Relaxed structures from a DFT study of interstitial O in amorphous InGaZnO4

They can include metastable forms and reference structures, such as a clean host or a free molecule. Learned potentials proposed many of the starting structures, and made any amorphous part.

A periodic cell (Ga24In24O97Zn24), relaxed in r2SCAN:
169
Lattice="12.9229 0 0 0 12.9229 0 0 0 12.9229" pbc="T T T"
Ga 11.232 1.971 0.021
O 9.726 2.986 0.099
O 8.513 8.359 0.082
O 5.737 0.732 0.178
Ga 6.999 5.017 0.208
Ga 12.697 10.922 0.309
O 1.574 4.015 0.646
O 8.803 5.526 0.645
O 11.247 9.932 0.732
O 10.876 0.196 0.82
In 3.801 0.716 1.006
Ga 9.669 7.118 0.966
O 6.452 10.455 1.004
Ga 3.356 4.17 1.164
In 6.777 8.397 1.248
O 4.68 8.193 1.28
O 3.423 11.148 1.276
O 8.099 12.883 1.358
O 12.125 2.304 1.681
O 6.914 3.799 1.687
O 0.323 11.834 1.748
Ga 1.768 6.938 1.806
Zn 6.663 1.105 1.873
In 9.169 3.895 1.936
In 12.838 4.343 1.947
Ga 0.133 0.731 1.952
Ga 5.141 11.058 2.075
O 2.003 0.947 2.184
O 3.232 5.859 2.157
Ga 9.677 12.886 2.234
O 10.385 7.666 2.541
O 2.225 8.54 2.638
Zn 10.886 9.573 2.607
Zn 2.126 11.778 2.56
O 5.025 12.818 2.578
O 3.668 3.29 2.791
O 0.38 6.276 2.819
O 7.215 7.187 2.803
O 10.954 4.477 2.931
Ga 4.044 8.403 2.96
O 10.274 11.449 3.229
O 9.551 1.499 3.328
O 4.882 9.966 3.511
Ga 6.733 3.688 3.584
O 6.543 1.829 3.699
O 12.558 0.735 3.752
Zn 3.867 5.057 3.794
Zn 11.087 6.328 3.772
In 2.156 2.302 3.927
In 11.367 2.463 3.887
O 0.453 3.462 3.895
O 8.471 4.257 3.905
O 12.261 9.727 4.077
Zn 1.296 9.333 4.151
Ga 6.345 6.681 4.284
O 1.656 11.243 4.291
Zn 5.132 0.617 4.417
O 5.698 4.94 4.359
O 4.594 7.413 4.39
In 12.405 11.827 4.594
Zn 0.982 6.3 4.736
O 7.993 9.794 4.692
Zn 8.185 1.313 4.78
Zn 9.201 11.272 4.84
O 3.312 0.974 4.871
Zn 6.05 10.192 5.03
O 2.74 5.492 5.348
O 10.273 7.568 5.386
O 12.207 5.719 5.46
O 1.563 8.013 5.566
Ga 8.589 8.335 5.63
O 5.109 11.992 5.617
Zn 9.205 4.01 5.669
Zn 11.583 8.929 5.661
O 7.174 7.164 5.843
O 11.013 2.986 5.887
Zn 12.852 3.925 5.933
Zn 3.415 7.353 5.899
In 2.782 12.184 5.914
O 8.133 12.59 5.875
O 7.793 2.733 6.023
O 10.823 11.695 6.051
O 1.765 3.007 6.265
O 0.648 12.737 6.387
Ga 2.899 4.374 6.804
Zn 10.944 6.245 6.838
O 5.953 9.808 6.945
O 2.52 10.436 6.985
Zn 6.471 11.978 6.974
O 4.559 3.776 7.328
Zn 1.258 9.033 7.259
O 12.302 9.571 7.295
O 9.671 4.848 7.424
O 8.703 8.759 7.445
Zn 4.17 9.828 7.624
In 9.389 12.437 7.618
O 2.993 0.604 7.717
In 1.015 1.574 7.672
Ga 7.641 2.208 7.727
O 4.124 7.724 7.672
In 12.341 11.673 7.732
In 6.644 8.047 7.83
O 6.254 0.998 7.954
O 12.805 3.537 8.035
In 10.842 2.845 8.147
O 9.261 1.486 8.233
O 2.274 5.378 8.237
O 12.016 0.906 8.439
In 4.436 1.977 8.369
O 11.331 7.184 8.436
In 10.412 9.098 8.605
Zn 5.776 4.644 8.653
O 6.934 6.186 8.743
O 7.584 11.795 8.673
O 10.539 11.223 8.844
O 7.479 3.592 8.925
Ga 8.562 5.133 8.903
Ga 2.958 6.985 8.898
O 1.437 8.052 8.999
Zn 0.795 4.612 9.279
O 4.181 10.84 9.289
O 0.805 11.699 9.416
Ga 12.695 7.485 9.62
In 2.855 12.451 9.551
Ga 6.429 12.894 9.762
O 1.604 1.411 9.883
O 6.326 8.726 9.918
O 4.719 3.524 10.024
O 10.234 3.744 10.035
O 4.695 0.746 10.092
Zn 8.115 10.63 10.161
O 9.071 8.953 10.268
In 12.557 0.494 10.42
O 11.919 8.995 10.37
O 12.817 5.888 10.528
O 8.985 5.998 10.469
O 3.794 6.489 10.451
Ga 5.201 10.036 10.563
Zn 0.37 10.287 10.598
O 7.352 1.164 10.806
O 1.897 4.247 10.941
Ga 3.713 4.71 10.952
In 7.657 7.482 11.008
O 6.392 11.395 11.034
In 8.792 2.601 11.063
O 10.451 1.073 11.219
In 10.743 5.363 11.439
In 5.619 2.213 11.615
O 12.008 11.701 11.647
O 3.012 12.033 11.637
In 1.861 2.279 11.843
O 7.077 3.739 11.82
O 4.02 9.245 11.756
O 9.032 11.152 11.902
In 10.316 9.191 11.952
O 12.864 1.675 12.125
Ga 10.29 12.389 12.101
Ga 0.874 5.355 12.202
O 1.139 9.986 12.393
O 2.283 0.076 12.481
O 6.366 6.718 12.529
In 4.1 7.175 12.501
O 10.849 7.2 12.456
Ga 2.892 10.398 12.61
O 4.29 5.038 12.685
O 3.708 2.537 12.796
O 12.162 4.724 12.838
Zn 7.231 11.893 12.819
O 1.822 6.839 12.867

A periodic cell (Ga24In24O97Zn24), relaxed in HSE06:
169
Lattice="12.9229 0 0 0 12.9229 0 0 0 12.9229" pbc="T T T"
Ga 11.233 1.958 0.027
O 9.718 2.954 0.136
O 8.512 8.36 0.083
O 5.709 0.815 0.194
Ga 7.02 5.024 0.203
Ga 12.714 10.912 0.292
O 8.82 5.532 0.641
O 1.55 4.042 0.654
O 11.268 9.921 0.707
O 10.879 0.185 0.824
In 3.8 0.775 1.02
Ga 9.683 7.124 0.952
O 6.446 10.426 1.018
Ga 3.331 4.189 1.161
In 6.778 8.376 1.25
O 4.691 8.153 1.281
O 3.415 11.109 1.279
O 8.103 12.863 1.347
O 12.139 2.288 1.673
O 6.938 3.832 1.686
O 0.344 11.838 1.712
Ga 1.761 6.928 1.813
Zn 6.672 1.084 1.864
In 9.176 3.917 1.933
In 12.828 4.328 1.947
Ga 0.135 0.718 1.963
Ga 5.125 11.046 2.067
O 2.003 0.945 2.197
O 3.218 5.854 2.17
Ga 9.677 12.87 2.232
O 10.411 7.661 2.519
O 2.229 8.521 2.647
Zn 10.891 9.582 2.593
Zn 2.132 11.783 2.552
O 5.008 12.807 2.559
O 3.644 3.289 2.78
O 0.378 6.255 2.824
O 7.222 7.209 2.819
O 10.959 4.455 2.929
Ga 4.048 8.39 2.953
O 10.231 11.415 3.205
O 9.56 1.46 3.343
O 4.891 9.948 3.501
Ga 6.748 3.682 3.572
O 12.519 0.702 3.74
O 6.54 1.825 3.684
Zn 3.876 5.052 3.798
Zn 11.117 6.325 3.754
In 2.158 2.3 3.922
In 11.358 2.442 3.885
O 0.444 3.422 3.889
O 8.488 4.22 3.9
Zn 1.302 9.342 4.147
O 12.269 9.754 4.079
O 5.714 4.938 4.337
Ga 6.345 6.682 4.286
O 1.666 11.257 4.293
Zn 5.114 0.609 4.399
O 4.592 7.401 4.385
In 12.436 11.83 4.635
Zn 0.983 6.298 4.748
O 7.994 9.797 4.721
Zn 8.179 1.314 4.779
Zn 9.203 11.277 4.837
O 3.3 0.98 4.881
Zn 6.046 10.187 5.035
O 2.74 5.475 5.355
O 10.281 7.585 5.385
O 12.208 5.711 5.463
O 1.561 8.017 5.562
Ga 8.591 8.332 5.631
O 5.111 11.994 5.614
Zn 9.21 3.982 5.678
Zn 11.587 8.949 5.658
O 7.174 7.171 5.841
O 11.011 2.969 5.881
Zn 12.831 3.906 5.932
Zn 3.411 7.343 5.893
In 2.786 12.19 5.922
O 8.142 12.59 5.883
O 7.784 2.726 6.025
O 10.834 11.706 6.051
O 1.74 3.003 6.288
O 0.65 12.734 6.403
Ga 2.877 4.365 6.815
Zn 10.935 6.252 6.833
O 5.95 9.804 6.958
O 2.539 10.442 6.971
Zn 6.475 11.996 6.972
O 4.526 3.757 7.347
Zn 1.265 9.047 7.254
O 12.309 9.594 7.291
O 9.674 4.846 7.434
O 8.712 8.74 7.45
In 9.389 12.447 7.609
O 2.989 0.608 7.733
In 1.011 1.568 7.685
Ga 7.64 2.209 7.73
O 4.093 7.727 7.673
Zn 4.17 9.823 7.651
In 12.335 11.68 7.743
In 6.663 8.061 7.832
O 6.253 1.006 7.96
O 12.787 3.522 8.055
O 9.27 1.493 8.206
In 10.835 2.851 8.17
O 2.261 5.379 8.24
In 4.44 1.966 8.376
O 11.34 7.21 8.417
O 12.022 0.901 8.454
Zn 5.759 4.641 8.643
In 10.412 9.102 8.602
O 6.915 6.191 8.707
O 7.59 11.818 8.681
O 10.526 11.22 8.817
O 7.465 3.607 8.898
Ga 8.53 5.149 8.88
Ga 2.942 6.985 8.899
O 1.429 8.056 8.997
Zn 0.784 4.615 9.281
O 4.173 10.836 9.316
O 0.812 11.705 9.409
Ga 12.691 7.496 9.613
In 2.861 12.454 9.559
Ga 6.441 12.905 9.78
O 1.606 1.405 9.888
O 6.348 8.729 9.928
O 4.705 3.531 10.039
O 4.703 0.747 10.09
O 10.233 3.728 10.067
Zn 8.13 10.638 10.151
O 9.082 8.959 10.268
In 12.564 0.499 10.421
O 8.979 6.005 10.443
O 11.918 9.004 10.362
O 12.804 5.901 10.521
O 3.769 6.49 10.455
Ga 5.219 10.038 10.57
Zn 0.38 10.288 10.585
O 7.345 1.204 10.794
O 1.878 4.254 10.951
Ga 3.693 4.714 10.964
In 7.678 7.493 11.019
O 6.41 11.397 11.043
In 8.799 2.603 11.108
O 10.447 1.069 11.236
In 10.748 5.374 11.407
In 5.617 2.237 11.608
O 12.027 11.715 11.642
O 2.986 12.051 11.646
In 1.85 2.284 11.829
O 7.085 3.744 11.824
O 4.04 9.253 11.768
In 10.326 9.188 11.941
O 9.064 11.144 11.896
O 12.854 1.701 12.097
Ga 10.313 12.385 12.106
Ga 0.857 5.365 12.211
O 10.83 7.202 12.423
O 1.152 9.986 12.372
O 2.333 0.095 12.49
O 6.382 6.715 12.52
In 4.094 7.181 12.493
Ga 2.899 10.406 12.6
O 4.267 5.061 12.688
O 3.669 2.571 12.785
O 12.141 4.751 12.839
Zn 7.296 11.804 12.837
O 1.811 6.84 12.878

A periodic cell (Ga24In24O97Zn24, charge -1, net moment 1 μB), relaxed in r2SCAN:
169
Lattice="12.9229 0 0 0 12.9229 0 0 0 12.9229" pbc="T T T"
O 12.177 4.958 0.034
O 5.799 0.702 0.119
O 9.716 3.041 0.09
O 8.502 8.363 0.081
Ga 7.002 5.012 0.212
Ga 12.712 10.867 0.267
O 1.585 4.016 0.638
In 3.781 0.442 0.69
O 8.804 5.545 0.659
O 11.249 9.898 0.721
O 10.896 0.215 0.809
Ga 9.688 7.138 0.952
O 6.448 10.438 0.996
Ga 3.369 4.128 1.182
O 4.71 8.121 1.336
In 6.79 8.385 1.27
O 3.412 11.033 1.326
O 8.111 12.87 1.376
O 12.185 2.316 1.578
Ga 0.212 0.664 1.665
O 6.924 3.807 1.69
O 0.328 11.708 1.754
Zn 6.621 1.066 1.857
Ga 1.795 6.93 1.858
O 2.116 0.803 2.041
In 9.184 3.918 1.951
In 12.856 4.346 1.963
Ga 5.146 11.028 2.09
O 3.227 5.812 2.184
Ga 9.702 12.886 2.225
O 10.416 7.652 2.533
O 5.009 12.805 2.495
Zn 10.946 9.561 2.603
Zn 2.128 11.729 2.585
O 2.247 8.514 2.713
O 3.657 3.259 2.8
O 7.24 7.198 2.843
O 0.391 6.271 2.854
O 10.975 4.439 2.956
Ga 4.066 8.394 3.001
O 10.317 11.453 3.22
O 9.605 1.482 3.337
O 4.933 9.942 3.534
O 12.72 0.723 3.585
Ga 6.74 3.666 3.584
O 6.546 1.804 3.684
In 2.129 2.14 3.774
In 11.462 2.393 3.837
Zn 3.843 4.989 3.828
Zn 11.123 6.313 3.766
O 0.515 3.426 3.876
O 8.475 4.246 3.909
O 12.282 9.729 4.088
Zn 1.32 9.335 4.217
Zn 5.088 0.584 4.343
O 5.696 4.919 4.349
Ga 6.342 6.66 4.298
O 1.669 11.244 4.33
O 4.605 7.405 4.435
In 12.437 11.863 4.539
O 8.023 9.79 4.702
Zn 8.197 1.294 4.752
Zn 0.992 6.273 4.771
Zn 9.244 11.26 4.829
O 3.298 0.971 4.898
Zn 6.077 10.188 5.061
O 2.749 5.48 5.381
O 10.306 7.564 5.385
O 12.216 5.661 5.459
Zn 9.279 3.942 5.64
O 1.549 7.98 5.605
Ga 8.609 8.314 5.621
O 5.12 11.996 5.6
Zn 11.602 8.945 5.675
O 7.186 7.155 5.85
O 11.064 2.916 5.856
Zn 12.884 3.868 5.94
Zn 3.413 7.346 5.932
O 8.151 12.575 5.852
O 7.82 2.714 6
O 10.865 11.729 6.023
In 2.778 12.194 5.978
O 1.763 2.985 6.344
O 0.653 12.773 6.395
Ga 2.898 4.353 6.831
Zn 10.957 6.21 6.825
O 2.553 10.368 6.91
O 5.958 9.815 6.973
Zn 6.479 12.009 6.953
O 4.575 3.762 7.323
Zn 1.265 9.025 7.288
O 12.32 9.596 7.307
O 9.697 4.807 7.414
O 8.713 8.751 7.434
In 9.402 12.429 7.591
Ga 7.657 2.206 7.707
O 4.138 7.723 7.701
Zn 4.177 9.849 7.673
In 12.365 11.707 7.749
O 2.989 0.553 7.824
In 1.047 1.564 7.762
In 6.653 8.041 7.833
O 6.267 0.996 7.93
O 12.798 3.55 8.068
O 9.277 1.476 8.212
In 10.868 2.817 8.168
O 2.297 5.37 8.27
In 4.439 1.958 8.352
O 11.343 7.184 8.399
O 12.049 0.905 8.515
Zn 5.793 4.642 8.641
In 10.419 9.098 8.59
O 6.962 6.178 8.744
O 7.597 11.795 8.654
O 10.544 11.219 8.812
O 7.483 3.583 8.907
Ga 8.604 5.099 8.917
Ga 2.976 6.979 8.926
O 1.443 8.035 9.02
Zn 0.796 4.61 9.307
O 4.115 10.836 9.344
O 0.842 11.74 9.448
Ga 12.685 7.476 9.607
In 2.891 12.516 9.814
Ga 6.463 12.894 9.75
O 6.33 8.733 9.921
O 1.634 1.441 9.993
O 4.725 3.534 10.01
O 10.183 3.768 10.018
O 4.751 0.762 10.092
Zn 8.089 10.61 10.146
O 9.064 8.951 10.246
O 11.909 8.989 10.34
In 12.59 0.523 10.533
O 12.788 5.897 10.539
O 8.992 6 10.477
O 3.831 6.5 10.48
Zn 0.359 10.286 10.541
Ga 5.186 10.032 10.578
O 7.369 1.178 10.778
O 1.909 4.355 10.963
Ga 3.736 4.713 10.96
In 7.657 7.476 11.006
O 6.393 11.393 11.012
In 8.786 2.603 11.072
O 10.422 1.035 11.253
In 10.743 5.351 11.468
In 5.612 2.217 11.595
O 12.512 2.494 11.605
O 11.936 11.624 11.614
O 7.07 3.741 11.816
O 4.042 9.249 11.802
In 1.705 2.433 11.929
In 10.301 9.217 11.927
O 8.998 11.136 11.91
O 3.062 12.212 11.907
Ga 10.268 12.361 12.124
Ga 0.872 5.453 12.213
O 1.162 9.986 12.311
O 10.815 7.232 12.409
O 6.364 6.707 12.528
In 4.109 7.173 12.53
Ga 2.902 10.489 12.55
O 0.611 0.735 12.637
O 3.648 2.397 12.725
O 4.309 4.98 12.708
Zn 7.219 11.895 12.819
Ga 11.216 2.016 12.896
O 1.864 6.876 12.912

A periodic cell (Ga24In24O97Zn24, charge -1, net moment 1 μB), relaxed in HSE06:
169
Lattice="12.9229 0 0 0 12.9229 0 0 0 12.9229" pbc="T T T"
O 12.162 4.961 0.018
O 5.781 0.732 0.117
O 9.694 2.992 0.14
O 8.501 8.359 0.083
Ga 7.018 5.017 0.21
Ga 12.733 10.851 0.252
O 1.572 4.026 0.638
In 3.78 0.452 0.677
O 8.82 5.545 0.652
O 11.277 9.877 0.697
O 10.908 0.201 0.824
Ga 9.698 7.138 0.94
O 6.448 10.423 1.012
Ga 3.351 4.15 1.181
O 4.718 8.099 1.329
In 6.791 8.378 1.271
O 3.414 11.027 1.323
O 8.116 12.872 1.364
O 12.186 2.307 1.583
Ga 0.198 0.649 1.666
O 6.939 3.838 1.693
O 0.346 11.703 1.725
Zn 6.621 1.052 1.851
Ga 1.79 6.924 1.857
O 2.11 0.802 2.029
In 9.188 3.936 1.952
In 12.845 4.333 1.952
Ga 5.138 11.019 2.089
O 3.221 5.816 2.19
Ga 9.699 12.874 2.227
O 10.434 7.648 2.514
O 5.003 12.796 2.482
Zn 10.946 9.573 2.59
Zn 2.127 11.736 2.578
O 2.251 8.502 2.711
O 3.643 3.272 2.789
O 10.98 4.429 2.949
O 0.395 6.25 2.85
O 7.238 7.22 2.85
Ga 4.069 8.38 2.989
O 10.268 11.419 3.196
O 9.618 1.445 3.358
O 4.937 9.926 3.525
O 12.683 0.689 3.571
Ga 6.753 3.666 3.577
O 6.541 1.807 3.675
In 2.138 2.138 3.737
In 11.46 2.375 3.832
Zn 3.854 4.994 3.83
Zn 11.143 6.31 3.751
O 0.513 3.39 3.861
O 8.491 4.215 3.906
O 12.285 9.756 4.09
Zn 1.321 9.343 4.203
Zn 5.069 0.582 4.33
O 5.712 4.922 4.334
Ga 6.344 6.665 4.298
O 1.676 11.255 4.332
O 4.6 7.392 4.424
In 12.462 11.868 4.58
O 8.021 9.796 4.734
Zn 8.192 1.301 4.752
Zn 0.992 6.27 4.777
Zn 9.241 11.268 4.826
O 3.276 0.972 4.888
Zn 6.068 10.186 5.067
O 2.747 5.465 5.388
O 10.31 7.583 5.387
O 12.217 5.657 5.462
O 1.547 7.987 5.595
Ga 8.61 8.316 5.629
O 5.12 12.003 5.6
Zn 9.29 3.915 5.651
Zn 11.604 8.966 5.673
O 11.066 2.903 5.844
O 7.183 7.169 5.845
Zn 12.861 3.85 5.942
Zn 3.409 7.338 5.925
O 8.161 12.581 5.861
O 7.816 2.712 6.006
O 10.873 11.742 6.022
In 2.774 12.205 5.983
O 1.732 2.987 6.384
O 0.652 12.768 6.414
Ga 2.878 4.346 6.841
Zn 10.951 6.219 6.823
O 2.568 10.385 6.904
Zn 6.486 12.031 6.949
O 5.954 9.814 6.986
O 4.543 3.742 7.335
Zn 1.273 9.043 7.275
O 12.328 9.618 7.305
O 9.701 4.807 7.43
O 8.72 8.731 7.446
In 9.407 12.445 7.582
Ga 7.659 2.211 7.713
O 4.109 7.729 7.699
Zn 4.174 9.85 7.695
O 2.985 0.561 7.836
In 1.04 1.558 7.78
In 6.667 8.056 7.835
In 12.361 11.713 7.763
O 6.269 1.007 7.935
O 12.771 3.543 8.093
O 9.288 1.487 8.19
In 10.859 2.827 8.211
O 2.29 5.375 8.274
In 4.442 1.947 8.356
O 11.353 7.213 8.384
O 12.054 0.902 8.534
Zn 5.775 4.633 8.628
In 10.417 9.104 8.591
O 6.935 6.179 8.694
O 7.61 11.82 8.66
O 10.531 11.218 8.787
O 7.473 3.599 8.886
Ga 8.558 5.129 8.885
Ga 2.963 6.984 8.927
O 1.438 8.044 9.013
Zn 0.788 4.619 9.305
O 4.115 10.833 9.369
O 0.85 11.745 9.445
Ga 12.684 7.494 9.598
In 2.898 12.518 9.821
Ga 6.474 12.904 9.76
O 6.342 8.721 9.93
O 1.632 1.435 10.002
O 4.712 3.538 10.021
O 4.758 0.761 10.086
O 10.187 3.751 10.07
Zn 8.123 10.64 10.147
O 9.074 8.966 10.251
O 11.91 9.001 10.335
O 8.983 6.014 10.442
In 12.6 0.522 10.539
O 12.783 5.916 10.53
O 3.806 6.501 10.484
Zn 0.375 10.285 10.534
Ga 5.209 10.031 10.58
O 7.363 1.213 10.764
O 1.893 4.358 10.968
Ga 3.719 4.715 10.963
In 7.678 7.493 11.024
O 6.414 11.394 11.012
In 8.788 2.607 11.123
O 10.419 1.032 11.275
In 10.75 5.371 11.43
In 5.607 2.225 11.59
O 12.517 2.462 11.624
O 11.958 11.636 11.614
O 7.068 3.736 11.829
O 4.069 9.253 11.811
In 1.702 2.439 11.927
In 10.31 9.216 11.922
O 9.028 11.135 11.916
O 3.073 12.215 11.909
Ga 10.294 12.357 12.138
Ga 0.86 5.457 12.214
O 1.186 9.987 12.293
O 10.795 7.23 12.381
O 6.376 6.701 12.52
In 4.11 7.175 12.521
Ga 2.921 10.493 12.543
O 0.608 0.75 12.638
O 3.631 2.401 12.714
O 4.284 4.994 12.706
Zn 7.244 11.857 12.834
Ga 11.211 2.003 12.911
O 1.857 6.871 12.917

A periodic cell (Ga24In24O97Zn24, charge -2), relaxed in r2SCAN:
169
Lattice="12.9229 0 0 0 12.9229 0 0 0 12.9229" pbc="T T T"
Ga 2.812 9.64 0.018
O 5.84 0.66 0.101
O 8.574 8.383 0.138
O 9.591 2.783 0.245
Ga 7.092 4.989 0.223
O 2.4 7.855 0.23
Ga 12.781 10.955 0.2
O 1.49 3.709 0.613
In 3.8 0.448 0.668
O 8.869 5.498 0.689
O 0.344 6.098 0.667
O 11.438 9.836 0.701
O 10.963 0.247 0.937
Ga 9.766 7.084 0.938
O 6.503 10.469 1.087
Ga 3.266 4.067 1.161
O 3.387 10.994 1.197
O 4.943 7.968 1.536
In 6.96 8.467 1.48
O 8.097 12.878 1.489
Ga 0.052 0.766 1.583
O 12.123 2.519 1.702
O 6.916 3.776 1.656
O 0.313 11.81 1.699
Zn 6.603 1.103 1.845
Ga 1.609 7.048 1.765
O 2.02 0.872 1.915
In 9.246 3.881 1.994
Ga 5.092 11.025 2.066
In 0.084 4.562 2.153
O 2.887 5.721 2.165
Ga 9.715 0.028 2.272
O 10.449 7.724 2.489
Zn 2.107 11.794 2.488
O 4.903 12.808 2.47
Zn 11.031 9.598 2.582
O 3.624 3.269 2.815
O 2.253 8.56 2.796
O 11.011 4.603 2.968
O 7.446 7.251 3.015
Ga 4.05 8.398 3.043
O 0.346 6.52 3.182
O 10.322 11.466 3.221
O 9.619 1.527 3.4
Ga 6.692 3.683 3.531
O 4.866 9.996 3.548
O 12.713 0.797 3.563
O 6.499 1.816 3.669
In 2.07 2.118 3.685
In 11.475 2.502 3.836
Zn 3.743 5.04 3.777
Zn 11.268 6.495 3.793
O 8.433 4.236 3.884
O 0.544 3.5 3.96
O 12.331 9.79 4.096
O 5.639 4.964 4.241
Zn 5.029 0.627 4.319
Ga 6.361 6.67 4.326
Zn 1.354 9.386 4.278
O 1.711 11.32 4.276
O 4.651 7.454 4.485
In 12.46 11.918 4.482
Zn 8.172 1.332 4.744
O 7.937 9.805 4.74
Zn 9.179 11.251 4.759
O 3.247 1.033 4.9
Zn 1.016 6.413 4.979
Zn 5.995 10.217 5.084
O 2.791 5.54 5.435
O 10.325 7.72 5.418
Zn 9.207 4.013 5.627
O 12.239 5.742 5.632
Ga 8.574 8.332 5.646
O 5.089 12.053 5.594
O 1.677 8.099 5.719
Zn 11.448 9.274 5.712
O 8.153 12.583 5.821
O 11.022 2.978 5.851
O 7.168 7.161 5.907
O 7.766 2.741 5.978
Zn 12.858 3.947 6.004
Zn 3.499 7.38 5.997
O 10.864 11.524 5.99
In 2.759 12.247 5.972
O 1.712 3.035 6.416
O 0.602 12.792 6.357
Ga 2.876 4.38 6.852
Zn 10.902 6.319 6.87
Zn 6.465 12.033 6.943
O 5.904 9.878 7.015
O 2.527 10.502 7.032
O 4.528 3.747 7.337
O 9.591 4.914 7.343
Zn 1.281 9.092 7.343
O 12.321 9.587 7.399
O 8.69 8.768 7.478
In 9.39 12.41 7.553
In 0.969 1.587 7.747
Ga 7.592 2.21 7.678
In 12.352 11.704 7.733
O 4.14 7.796 7.784
Zn 4.144 9.924 7.779
O 2.932 0.575 7.891
O 6.221 0.979 7.918
In 6.613 8.078 7.869
O 9.216 1.461 8.138
In 10.779 2.823 8.087
O 12.7 3.563 8.102
O 2.28 5.412 8.299
O 11.951 0.875 8.444
In 4.408 1.96 8.381
O 11.296 7.164 8.54
In 10.405 9.096 8.638
Zn 5.68 4.663 8.664
O 6.84 6.176 8.694
O 7.609 11.82 8.657
O 7.351 3.591 8.837
Ga 8.467 5.104 8.844
O 10.513 11.229 8.816
Ga 2.977 7.009 8.984
O 1.464 8.108 9.092
Zn 0.815 4.561 9.302
O 0.828 11.783 9.422
O 4.053 10.834 9.507
Ga 12.723 7.494 9.652
Ga 6.484 -0.001 9.755
O 1.383 1.576 9.91
O 9.98 3.8 9.853
O 6.356 8.753 9.943
In 2.856 12.541 9.884
O 4.764 0.758 10.115
O 4.655 3.532 10.052
Zn 8.236 10.779 10.212
O 8.919 6.099 10.346
O 9.106 9.062 10.341
O 11.957 9.015 10.39
In 12.543 0.49 10.469
O 12.832 5.885 10.526
O 3.793 6.489 10.529
Zn 0.454 10.262 10.459
Ga 5.259 10.073 10.65
O 7.4 1.218 10.759
O 1.866 4.177 10.979
Ga 3.653 4.714 11.011
O 6.466 11.436 11.034
In 10.73 5.436 11.12
In 7.693 7.575 11.072
In 8.815 2.626 11.152
O 10.59 1.227 11.264
In 5.639 2.24 11.613
O 11.922 11.687 11.613
O 7.093 3.771 11.783
O 2.61 0.087 11.915
In 1.888 2.138 11.932
O 4.325 9.237 11.955
In 10.389 9.234 11.977
O 9.075 11.321 11.978
O 11.931 3.995 12.097
Ga 0.619 4.959 12.212
O 1.284 10.274 12.186
Ga 10.35 12.556 12.22
O 10.803 7.138 12.327
O 0.057 1.288 12.509
O 6.468 6.664 12.549
In 4.342 7.151 12.612
O 4.196 5.037 12.749
O 3.8 2.499 12.825
Ga 11.379 2.358 12.867
Zn 7.269 11.924 12.878
